Relaxed crystal structures

AlWO4 (C2/m), relaxed in r2SCAN+U+rVV10:
{"group": "C2/m", "cell": {"a": 9.092, "b": 5.719, "c": 4.552, "beta": 92.27}, "sites": [["Al", "4i", 0.2393, 0, 0.5107], ["W", "4g", 0, 0.272, 0], ["O", "4i", 0.0975, 0, 0.8005], ["O", "4i", 0.3847, 0, 0.2225], ["O", "8j", 0.1506, 0.2543, 0.3028]]}

WOF4 (I4/m), relaxed in r2SCAN+U+rVV10:
{"group": "I4/m", "cell": {"a": 11.168, "c": 6.291}, "sites": [["W", "8h", 0.0785, 0.2554, 0], ["O", "8h", 0.2075, 0.3319, 0], ["F", "8h", 0.9671, 0.3769, 0], ["F", "8h", 0.9059, 0.1434, 0], ["F", "16i", 0.0543, 0.2284, 0.2851]]}

WOF6 (Cm), relaxed in r2SCAN+U+rVV10:
{"group": "Cm", "cell": {"a": 9.248, "b": 5.582, "c": 4.747, "beta": 111.32}, "sites": [["W", "2a", 0, 0, 0], ["O", "2a", 0.186, 0, -0.1001], ["F", "2a", 0.3215, 0, 0.1624], ["F", "2a", 0.8249, 0, 1.0996], ["F", "4b", 0.0903, 0.2312, 0.2856], ["F", "4b", -0.08, 0.2291, 0.7057]]}

K2WOF6 (Cm), relaxed in r2SCAN+U+rVV10:
{"group": "Cm", "cell": {"a": 9.833, "b": 9.014, "c": 5.834, "beta": 135.82}, "sites": [["K", "4b", 0.48, 0.2499, 0.5], ["W", "2a", 0.0311, 0, 0.0789], ["O", "2a", 0.15, 0, 0.4815], ["F", "2a", 0.8933, 0, 0.6121], ["F", "2a", 0.2745, 0, 0.1949], ["F", "4b", 0.0961, 0.2056, 0.0818], ["F", "4b", 0.8199, 0.1275, -0.0663]]}

Na2WOF6 (Cm), relaxed in r2SCAN+U+rVV10:
{"group": "Cm", "cell": {"a": 9.676, "b": 8.145, "c": 5.464, "beta": 140.9}, "sites": [["Na", "4b", 0.48, 0.256, 0.5], ["W", "2a", 0.0472, 0, 0.1037], ["O", "2a", 0.1802, 0, 0.5621], ["F", "2a", 0.8909, 0, 0.5683], ["F", "2a", 0.3291, 0, 0.3127], ["F", "4b", 0.1119, 0.2239, 0.0908], ["F", "4b", 0.8147, 0.1428, 0.9121]]}

NaW(O2)F5 (Fmm2), relaxed in r2SCAN+U+rVV10:
{"group": "Fmm2", "cell": {"a": 8.221, "b": 8.278, "c": 8.505}, "sites": [["Na", "4a", 0, 0, 0.5], ["W", "4a", 0, 0, -0.0033], ["O", "8c", 0, 0.0877, 0.2023], ["F", "8c", 0, 0.2272, 0.9567], ["F", "8d", 0.2274, 0, 0.9812], ["F", "4a", 0, 0, 0.7703]]}

Rb2WOF6 (Cm), relaxed in r2SCAN+U+rVV10:
{"group": "Cm", "cell": {"a": 9.848, "b": 9.336, "c": 6.047, "beta": 133.69}, "sites": [["Rb", "4b", 0.48, 0.2469, 0.5], ["W", "2a", 0.0254, 0, 0.0688], ["O", "2a", 0.1437, 0, 0.4496], ["F", "2a", 0.8893, 0, 0.628], ["F", "2a", 0.2548, 0, 0.1476], ["F", "4b", 0.0885, 0.1992, 0.0704], ["F", "4b", 0.8225, 0.1227, 0.9478]]}
